Relaxed structures: F-43m BAs(100) on I-42d AgInTe2(001)

4 cells of BAs(100) on 1 of AgInTe2(001), with [011] along [100]; the film is strained by −3.9% and −3.9% in the plane and +2.2% along its normal. The learned potential PET-MAD placed the film on the substrate, for up to three pairs of terminations. DFT then relaxed up to 6 Å on each side of the interface, with the rest of the substrate held and the rest of the film rigid, and the same atoms of each slab alone.

The interface (7 Ag, 40 As, 40 B, 7 In and 14 Te atoms), relaxed in r2SCAN+rVV10:
108
Lattice="6.4964 0 0 0 6.4964 0 0 0 61.44" pbc="T T F"
Te 4.595 5.431 6.835
Ag 4.149 3.596 8.698
In 5.988 6.089 8.996
Te 1.646 4.731 10.139
Te 4.761 1.645 10.458
In 0.046 3.262 11.928
Ag 3.062 6.338 11.896
Te 1.624 1.596 13.492
Te 4.872 4.9 13.492
Ag 0 0 15.078
In 3.248 3.248 15.078
Te 4.9 1.624 16.665
Te 1.596 4.872 16.665
In 3.248 0 18.251
Ag 0 3.248 18.251
Te 1.624 1.652 19.837
Te 4.872 4.845 19.837
In 0 0 21.424
Ag 3.248 3.248 21.424
Te 4.845 1.624 23.01
Te 1.652 4.872 23.01
In 6.481 3.28 24.617
Ag 3.321 6.411 24.569
Te 1.762 1.659 26.056
Te 4.83 4.873 26.309
Ag 0.148 6.485 27.631
In 3.516 2.918 27.998
Te 0.758 3.922 29.22
As 3.898 0.96 29.745
As 0.627 1.26 29.819
B 2.284 1.2 30.991
B 5.489 1.25 31.001
B 1.494 4.389 31.356
B 6.326 4.41 31.4
As 2.225 6.06 32.22
As 5.562 6.087 32.218
As 2.23 2.767 32.29
As 5.545 2.791 32.298
B 3.893 6.026 33.404
B 3.887 2.84 33.458
B 0.648 6.11 33.52
B 0.644 2.723 33.561
As 3.893 1.175 34.66
As 0.645 4.422 34.693
As 3.891 4.439 34.691
As 0.643 1.162 34.772
B 2.268 1.177 35.92
B 5.516 1.177 35.92
B 2.268 4.425 35.92
B 5.516 4.425 35.92
As 2.268 2.801 37.14
As 5.516 2.801 37.14
As 2.268 6.049 37.14
As 5.516 6.049 37.14
B 0.644 2.801 38.361
B 3.892 2.801 38.361
B 0.644 6.049 38.361
B 3.892 6.049 38.361
As 0.644 1.177 39.582
As 3.892 1.177 39.582
As 0.644 4.425 39.582
As 3.892 4.425 39.582
B 2.268 1.177 40.803
B 5.516 1.177 40.803
B 2.268 4.425 40.803
B 5.516 4.425 40.803
As 2.268 2.801 42.024
As 5.516 2.801 42.024
As 2.268 6.049 42.024
As 5.516 6.049 42.024
B 0.644 2.801 43.245
B 3.892 2.801 43.245
B 0.644 6.049 43.245
B 3.892 6.049 43.245
As 0.644 1.177 44.466
As 3.892 1.177 44.466
As 0.644 4.425 44.466
As 3.892 4.425 44.466
B 2.268 1.177 45.687
B 5.516 1.177 45.687
B 2.268 4.425 45.687
B 5.516 4.425 45.687
As 2.268 2.801 46.908
As 5.516 2.801 46.908
As 2.268 6.049 46.908
As 5.516 6.049 46.908
B 0.644 2.801 48.129
B 3.892 2.801 48.129
B 0.644 6.049 48.129
B 3.892 6.049 48.129
As 0.634 1.177 49.297
As 3.908 1.178 49.297
As 0.63 4.427 49.398
As 3.909 4.427 49.398
B 2.272 1.175 50.425
B 5.521 1.175 50.496
B 2.27 4.425 50.615
B 5.519 4.426 50.707
As 2.268 2.742 51.755
As 2.27 6.11 51.759
As 5.518 2.713 51.883
As 5.518 6.14 51.889
B 0.703 0.24 52.816
B 3.838 0.239 52.815
B 0.702 2.11 52.813
B 3.838 2.114 52.81
As 1.023 1.176 54.598
As 3.525 1.179 54.595

The strained slab of F-43m BAs(100) alone (40 As and 40 B atoms), relaxed in r2SCAN+rVV10:
80
Lattice="6.4964 0 0 0 6.4964 0 0 0 38.4" pbc="T T F"
As 3.9 1.707 6.691
As 0.652 4.954 6.691
B 2.933 1.218 8.328
B 4.867 1.218 8.328
B 1.619 4.465 8.329
B 6.181 4.466 8.329
As 2.216 2.822 9.382
As 5.584 2.822 9.382
As 2.336 6.07 9.381
As 5.464 6.07 9.381
B 3.9 2.871 10.566
B 0.652 6.119 10.566
B 0.652 2.733 10.653
B 3.9 5.982 10.653
As 3.9 1.188 11.798
As 0.652 4.436 11.798
As 0.652 1.166 11.871
As 3.9 4.414 11.871
B 2.276 1.176 13.047
B 5.524 1.176 13.047
B 2.276 4.424 13.047
B 5.524 4.424 13.047
As 2.276 2.8 14.268
As 5.524 2.8 14.268
As 2.276 6.048 14.268
As 5.524 6.048 14.268
B 0.652 2.8 15.489
B 3.9 2.8 15.489
B 0.652 6.048 15.489
B 3.9 6.048 15.489
As 0.652 1.176 16.71
As 3.9 1.176 16.71
As 0.652 4.424 16.71
As 3.9 4.424 16.71
B 2.276 1.176 17.931
B 5.524 1.176 17.931
B 2.276 4.424 17.931
B 5.524 4.424 17.931
As 2.276 2.8 19.152
As 5.524 2.8 19.152
As 2.276 6.048 19.152
As 5.524 6.048 19.152
B 0.652 2.8 20.373
B 3.9 2.8 20.373
B 0.652 6.048 20.373
B 3.9 6.048 20.373
As 0.652 1.176 21.594
As 3.9 1.176 21.594
As 0.652 4.424 21.594
As 3.9 4.424 21.594
B 2.276 1.176 22.814
B 5.524 1.176 22.814
B 2.276 4.424 22.814
B 5.524 4.424 22.814
As 2.276 2.8 24.036
As 5.524 2.8 24.036
As 2.276 6.048 24.036
As 5.524 6.048 24.036
B 0.652 2.8 25.256
B 3.9 2.8 25.256
B 0.652 6.048 25.256
B 3.9 6.048 25.256
As 0.642 1.177 26.425
As 3.916 1.177 26.425
As 0.638 4.427 26.526
As 3.917 4.426 26.526
B 2.28 1.174 27.552
B 5.529 1.174 27.624
B 2.278 4.425 27.743
B 5.527 4.426 27.834
As 2.276 2.741 28.882
As 2.278 6.109 28.887
As 5.527 2.712 29.01
As 5.526 6.14 29.017
B 0.711 0.24 29.943
B 3.846 0.239 29.942
B 0.71 2.11 29.941
B 3.846 2.113 29.938
As 1.031 1.175 31.726
As 3.533 1.179 31.723

The interface (7 Ag, 40 As, 40 B, 7 In and 14 Te atoms), relaxed in r2SCAN+rVV10:
108
Lattice="6.4964 0 0 0 6.4964 0 0 0 60.48" pbc="T T F"
Te 4.595 5.431 6.787
Ag 4.149 3.596 8.651
In 5.988 6.089 8.948
Te 1.646 4.731 10.092
Te 4.761 1.645 10.41
Ag 3.062 6.338 11.849
In 0.046 3.262 11.88
Te 1.624 1.596 13.445
Te 4.872 4.9 13.445
Ag 0 0 15.031
In 3.248 3.248 15.031
Te 4.9 1.624 16.617
Te 1.596 4.872 16.617
In 3.248 0 18.204
Ag 0 3.248 18.204
Te 1.624 1.652 19.79
Te 4.872 4.845 19.79
In 0 0 21.376
Ag 3.248 3.248 21.376
Te 4.845 1.624 22.963
Te 1.652 4.872 22.963
Ag 3.207 0.032 24.545
In 6.451 3.345 24.553
Te 1.559 1.611 26.135
Te 4.682 4.78 26.186
In 4.037 2.264 27.536
Ag 6.103 0.318 27.551
Te 1.351 4.443 28.639
B 5.09 1.147 29.532
B 0.276 1.126 29.65
As 4.427 2.929 30.53
As 4.395 5.923 30.504
As 1.075 2.687 30.58
As 1.077 6.077 30.623
B 2.778 2.75 31.716
B 2.776 6.061 31.735
B 5.974 2.861 31.833
B 5.936 5.97 31.831
As 2.765 1.161 32.993
As 6.009 1.165 32.989
As 2.729 4.405 32.959
As 5.975 4.414 33.084
B 1.132 1.162 34.215
B 4.384 1.162 34.215
B 1.129 4.411 34.23
B 4.333 4.406 34.233
As 1.121 2.785 35.438
As 4.369 2.785 35.438
As 1.121 6.033 35.438
As 4.369 6.033 35.438
B 2.745 2.785 36.659
B 5.993 2.785 36.659
B 2.745 6.033 36.659
B 5.993 6.033 36.659
As 2.745 1.161 37.88
As 5.993 1.161 37.88
As 2.745 4.409 37.88
As 5.993 4.409 37.88
B 1.121 1.161 39.101
B 4.369 1.161 39.101
B 1.121 4.409 39.101
B 4.369 4.409 39.101
As 1.121 2.785 40.322
As 4.369 2.785 40.322
As 1.121 6.033 40.322
As 4.369 6.033 40.322
B 2.745 2.785 41.543
B 5.993 2.785 41.543
B 2.745 6.033 41.543
B 5.993 6.033 41.543
As 2.745 1.161 42.764
As 5.993 1.161 42.764
As 2.745 4.409 42.764
As 5.993 4.409 42.764
B 1.121 1.161 43.985
B 4.369 1.161 43.985
B 1.121 4.409 43.985
B 4.369 4.409 43.985
As 1.121 2.785 45.206
As 4.369 2.785 45.206
As 1.121 6.033 45.206
As 4.369 6.033 45.206
B 2.745 2.785 46.427
B 5.993 2.785 46.427
B 2.745 6.033 46.427
B 5.993 6.033 46.427
As 2.745 1.161 47.648
As 5.993 1.161 47.648
As 2.745 4.409 47.648
As 5.993 4.409 47.648
B 4.37 1.158 48.831
B 4.37 4.41 48.84
B 1.122 1.158 48.91
B 1.121 4.406 48.87
As 4.372 2.775 50.029
As 4.373 6.045 50.035
As 1.123 2.815 50.135
As 1.125 5.999 50.131
B 2.803 2.889 51.288
B 5.941 2.891 51.29
B 2.797 5.938 51.297
B 5.949 5.938 51.298
As 2.871 1.178 52.487
As 5.869 1.181 52.487
As 3.064 4.413 52.67
As 5.68 4.414 52.676
B 1.121 1.069 53.188
B 4.37 0.62 53.718

The strained slab of F-43m BAs(100) alone (40 As and 40 B atoms), relaxed in r2SCAN+rVV10:
80
Lattice="6.4964 0 0 0 6.4964 0 0 0 38.4" pbc="T T F"
B 0.326 1.163 7.277
B 5.155 1.163 7.276
As 1.1 2.883 7.943
As 4.381 2.883 7.942
As 1.101 5.939 7.943
As 4.382 5.939 7.942
B 2.741 2.774 9.143
B 2.742 6.048 9.143
B 5.988 2.807 9.209
B 5.989 6.014 9.209
As 2.741 1.163 10.393
As 5.99 1.163 10.443
As 2.741 4.411 10.394
As 5.99 4.41 10.462
B 1.125 1.163 11.633
B 4.358 1.163 11.633
B 1.129 4.411 11.637
B 4.355 4.411 11.637
As 1.118 2.787 12.857
As 4.366 2.787 12.857
As 1.118 6.035 12.857
As 4.366 6.035 12.857
B 2.742 2.787 14.077
B 5.99 2.787 14.077
B 2.742 6.035 14.077
B 5.99 6.035 14.077
As 2.742 1.163 15.298
As 5.99 1.163 15.298
As 2.742 4.411 15.298
As 5.99 4.411 15.298
B 1.118 1.163 16.519
B 4.366 1.163 16.519
B 1.118 4.411 16.519
B 4.366 4.411 16.519
As 1.118 2.787 17.74
As 4.366 2.787 17.74
As 1.118 6.035 17.74
As 4.366 6.035 17.74
B 2.742 2.787 18.961
B 5.99 2.787 18.961
B 2.742 6.035 18.961
B 5.99 6.035 18.961
As 2.742 1.163 20.182
As 5.99 1.163 20.182
As 2.742 4.411 20.182
As 5.99 4.411 20.182
B 1.118 1.163 21.403
B 4.366 1.163 21.403
B 1.118 4.411 21.403
B 4.366 4.411 21.403
As 1.118 2.787 22.624
As 4.366 2.787 22.624
As 1.118 6.035 22.624
As 4.366 6.035 22.624
B 2.742 2.787 23.845
B 5.99 2.787 23.845
B 2.742 6.035 23.845
B 5.99 6.035 23.845
As 2.742 1.163 25.066
As 5.99 1.163 25.066
As 2.742 4.411 25.066
As 5.99 4.411 25.066
B 4.367 1.16 26.249
B 1.119 1.16 26.328
B 1.118 4.407 26.288
B 4.367 4.411 26.258
As 4.369 2.776 27.447
As 1.121 6.001 27.549
As 4.37 6.046 27.453
As 1.12 2.817 27.553
B 2.8 2.89 28.707
B 5.938 2.892 28.708
B 2.794 5.939 28.715
B 5.946 5.939 28.716
As 2.868 1.18 29.905
As 5.866 1.182 29.905
As 3.061 4.415 30.088
As 5.677 4.416 30.094
B 1.117 1.071 30.606
B 4.367 0.621 31.136
